Relaxed structures: P21/c MoO2(010) on P-6m2 GaSe(0001)

3 cells of MoO2(010) on 7 of GaSe(0001), with [201] along [5-4-10]; the film is strained by +4.1% and +1.8% in the plane and −3.6% along its normal. The learned potential PET-MAD placed the film on the substrate, for up to three pairs of terminations. DFT then relaxed up to 6 Å on each side of the interface, with the rest of the substrate held and the rest of the film rigid, and the same atoms of each slab alone.

The interface (56 Ga, 30 Mo, 60 O and 56 Se atoms), relaxed in r2SCAN+rVV10:
202
Lattice="-1.8799 9.7683 0 -7.5196 -6.5122 0 0 0 57.6" pbc="T T F"
Se -7.521 -2.168 6.946
Se -3.761 -2.167 6.946
Se -5.641 1.089 6.946
Se -1.881 1.089 6.946
Se -7.521 4.345 6.946
Se -3.761 4.345 6.946
Se -1.881 7.601 6.946
Ga -5.642 -3.253 8.108
Ga -7.522 0.003 8.108
Ga -3.762 0.003 8.108
Ga -0.002 0.003 8.108
Ga -5.642 3.259 8.108
Ga -1.882 3.259 8.108
Ga -3.762 6.515 8.108
Ga -5.639 -3.256 10.548
Ga -7.519 0 10.548
Ga -3.759 0 10.548
Ga -9.399 3.256 10.548
Ga -5.639 3.256 10.548
Ga -1.879 3.256 10.548
Ga -3.759 6.512 10.548
Se -7.52 -2.171 11.709
Se -3.76 -2.171 11.709
Se -5.64 1.085 11.709
Se -1.88 1.085 11.709
Se -7.52 4.341 11.709
Se -3.76 4.341 11.709
Se -1.88 7.597 11.709
Se -5.64 -3.256 14.976
Se -7.52 0 14.976
Se -3.76 0 14.976
Se 0 0 14.976
Se -5.64 3.256 14.976
Se -1.88 3.256 14.976
Se -3.76 6.512 14.976
Ga -7.52 -4.341 16.133
Ga -5.64 -1.085 16.133
Ga -1.88 -1.085 16.133
Ga -7.52 2.171 16.133
Ga -3.76 2.171 16.133
Ga -5.64 5.427 16.133
Ga -1.88 5.427 16.133
Ga -7.52 -4.341 18.565
Ga -5.64 -1.085 18.565
Ga -1.88 -1.085 18.565
Ga -7.52 2.171 18.565
Ga -3.76 2.171 18.565
Ga -5.64 5.427 18.565
Ga -1.88 5.427 18.565
Se -5.64 -3.256 19.722
Se -7.52 0 19.722
Se -3.76 0 19.722
Se 0 0 19.722
Se -5.64 3.256 19.722
Se -1.88 3.256 19.722
Se -3.76 6.512 19.722
Se -7.52 -2.171 22.989
Se -3.76 -2.171 22.989
Se -5.64 1.085 22.989
Se -1.88 1.085 22.989
Se -7.52 4.341 22.989
Se -3.76 4.341 22.989
Se -1.88 7.597 22.989
Ga -5.64 -3.256 24.147
Ga -7.52 0 24.147
Ga -3.76 0 24.147
Ga 0 0 24.147
Ga -5.64 3.256 24.147
Ga -1.88 3.256 24.147
Ga -3.76 6.512 24.147
Ga -5.64 -3.256 26.579
Ga -7.52 0 26.579
Ga -3.76 0 26.579
Ga 0 0 26.579
Ga -5.64 3.256 26.579
Ga -1.88 3.256 26.579
Ga -3.76 6.512 26.579
Se -7.52 -2.171 27.737
Se -3.76 -2.171 27.737
Se -5.64 1.085 27.737
Se -1.88 1.085 27.737
Se -7.52 4.341 27.737
Se -3.76 4.341 27.737
Se -1.88 7.597 27.737
Se -5.64 -3.256 31.004
Se -7.52 0 31.004
Se -3.76 0 31.004
Se 0 0 31.004
Se -5.64 3.256 31.004
Se -1.88 3.256 31.004
Se -3.76 6.512 31.004
Ga -1.88 -1.083 32.149
Ga -5.641 5.424 32.149
Ga -7.523 -4.338 32.161
Ga -5.641 -1.083 32.17
Ga -7.519 2.168 32.16
Ga -3.759 2.172 32.174
Ga -1.877 5.426 32.168
Ga -7.522 -4.336 34.593
Ga -5.642 -1.082 34.612
Ga -1.88 -1.079 34.569
Ga -7.52 2.166 34.591
Ga -3.762 2.178 34.621
Ga -5.648 5.417 34.569
Ga -1.876 5.43 34.608
Se -5.632 -3.266 35.729
Se -3.743 -0.009 35.748
Se -0.003 0.004 35.719
Se -3.779 6.522 35.706
Se -7.522 0.005 35.776
Se -5.656 3.26 35.753
Se -1.874 3.261 35.775
O -6.923 -4.808 38.619
O -5.115 0.643 38.644
O -3.131 6.027 38.633
O -6.111 -2.115 38.674
O -4.169 3.273 38.654
O -2.345 8.706 38.683
Mo -6.289 -3.571 39.94
Mo -5.21 -0.864 39.876
Mo -4.407 1.863 39.946
Mo -8.956 3.476 39.868
Mo -3.308 4.538 39.885
Mo -2.527 7.263 39.947
O -4.65 -2.668 40.616
O -3.634 0.166 40.639
O -8.417 1.671 40.633
O -2.762 2.752 40.638
O -7.395 4.504 40.65
O -1.751 5.578 40.673
O -6.492 -0.434 41.108
O -0.852 0.649 41.093
O -4.621 4.991 41.087
O -7.625 -3.105 41.169
O -5.751 2.33 41.165
O -3.87 7.746 41.161
Mo -7.958 -1.279 42.232
Mo -2.32 -0.193 42.22
Mo -7.235 1.113 42.179
Mo -1.589 2.192 42.178
Mo -6.081 4.152 42.224
Mo -5.354 6.537 42.171
O -3.807 -1.329 43.079
O -7.567 3.012 43.084
O -1.922 4.093 43.09
O -4.944 -4.082 43.209
O -8.7 0.256 43.217
O -3.062 1.339 43.21
O -7.74 -4.62 43.474
O -0.976 -0.79 43.545
O -5.862 0.808 43.473
O -4.737 3.553 43.546
O -3.982 6.233 43.469
O -6.614 -1.875 43.552
Mo -5.115 -0.737 44.483
Mo -8.874 3.604 44.483
Mo -3.235 4.689 44.483
Mo -6.337 -3.722 44.567
Mo -4.458 1.705 44.567
Mo -2.578 7.131 44.567
O -4.86 -2.571 45.515
O -8.62 1.771 45.515
O -2.98 2.856 45.515
O -3.735 0.159 45.602
O -7.494 4.5 45.602
O -1.855 5.585 45.602
O -6.534 -0.38 45.813
O -0.894 0.705 45.813
O -4.654 5.047 45.813
O -7.677 -3.123 45.937
O -5.797 2.304 45.937
O -3.917 7.731 45.937
Mo -7.26 1.154 46.817
Mo -1.621 2.239 46.817
Mo -5.38 6.58 46.817
Mo -7.962 -1.268 46.878
Mo -2.323 -0.183 46.878
Mo -6.082 4.158 46.878
O -3.764 -1.332 47.897
O -7.524 3.009 47.897
O -1.884 4.094 47.897
O -4.907 -4.093 47.981
O -8.667 0.248 47.981
O -3.027 1.334 47.981
O -7.761 -4.639 48.246
O -5.881 0.787 48.246
O -4.001 6.214 48.246
O -6.693 -1.858 48.343
O -1.053 -0.773 48.343
O -4.813 3.569 48.343
Mo -5.109 -0.859 49.105
Mo -8.869 3.483 49.105
Mo -3.23 4.568 49.105
Mo -6.258 -3.738 49.228
Mo -4.378 1.688 49.228
Mo -2.498 7.115 49.228
O -5.176 -2.449 50.195
O -8.935 1.892 50.195
O -3.296 2.978 50.195
O -6.598 -5.073 50.54
O -4.718 0.354 50.54
O -2.838 5.781 50.54

The strained slab of P21/c MoO2(010) alone (30 Mo and 60 O atoms), relaxed in r2SCAN+rVV10:
90
Lattice="-1.8799 9.7683 0 -7.5196 -6.5122 0 0 0 25.6" pbc="T T F"
O -2.901 5.91 6.816
O -1.992 8.596 6.819
O -5.906 -2.242 6.852
O -4.933 0.599 6.854
O -7.408 -4.68 7.211
O -4.568 3.413 7.214
Mo -9.061 3.378 8.029
Mo -3.348 4.626 8.05
Mo -6.321 -3.448 8.173
Mo -5.192 -0.891 8.179
Mo -4.505 1.77 8.207
Mo -2.49 7.25 8.22
O -2.842 2.752 8.861
O -7.489 4.534 8.855
O -4.694 -2.635 9.012
O -3.707 0.154 9.04
O -8.49 1.653 9.037
O -1.825 5.612 9.069
O -6.574 -0.425 9.338
O -0.892 0.603 9.373
O -5.809 2.281 9.444
O -4.633 5.014 9.361
O -3.903 7.749 9.38
O -7.642 -3.051 9.457
Mo -1.594 2.19 10.416
Mo -5.342 6.532 10.442
Mo -7.975 -1.282 10.518
Mo -2.313 -0.209 10.502
Mo -7.251 1.1 10.47
Mo -6.098 4.147 10.457
O -3.772 -1.358 11.38
O -7.564 3.024 11.353
O -1.935 4.063 11.365
O -4.939 -4.104 11.482
O -8.686 0.244 11.535
O -3.049 1.34 11.491
O -7.742 -4.632 11.726
O -5.849 0.789 11.736
O -3.968 6.228 11.738
O -6.61 -1.881 11.83
O -0.972 -0.808 11.839
O -4.754 3.552 11.795
Mo -6.34 -3.732 12.838
Mo -5.117 -0.747 12.753
Mo -4.46 1.695 12.838
Mo -8.877 3.595 12.753
Mo -3.237 4.68 12.753
Mo -2.58 7.122 12.838
O -4.862 -2.58 13.786
O -8.622 1.762 13.786
O -2.982 2.847 13.786
O -3.737 0.149 13.873
O -7.497 4.491 13.873
O -1.857 5.576 13.873
O -6.536 -0.389 14.083
O -0.896 0.696 14.083
O -4.656 5.037 14.083
O -7.679 -3.132 14.208
O -5.799 2.295 14.208
O -3.919 7.722 14.208
Mo -7.965 -1.278 15.148
Mo -2.325 -0.192 15.148
Mo -7.263 1.144 15.087
Mo -1.623 2.23 15.087
Mo -6.085 4.149 15.148
Mo -5.383 6.571 15.087
O -3.766 -1.342 16.168
O -7.526 3 16.168
O -1.886 4.085 16.168
O -4.909 -4.102 16.252
O -8.669 0.239 16.252
O -3.029 1.325 16.252
O -7.763 -4.649 16.517
O -5.883 0.778 16.517
O -4.003 6.205 16.517
O -6.695 -1.867 16.613
O -1.055 -0.782 16.613
O -4.815 3.559 16.613
Mo -5.112 -0.868 17.376
Mo -8.871 3.474 17.376
Mo -3.232 4.559 17.376
Mo -6.26 -3.748 17.498
Mo -4.38 1.679 17.498
Mo -2.5 7.106 17.498
O -5.178 -2.458 18.465
O -8.938 1.883 18.465
O -3.298 2.968 18.465
O -6.601 -5.082 18.811
O -4.721 0.345 18.811
O -2.841 5.772 18.811
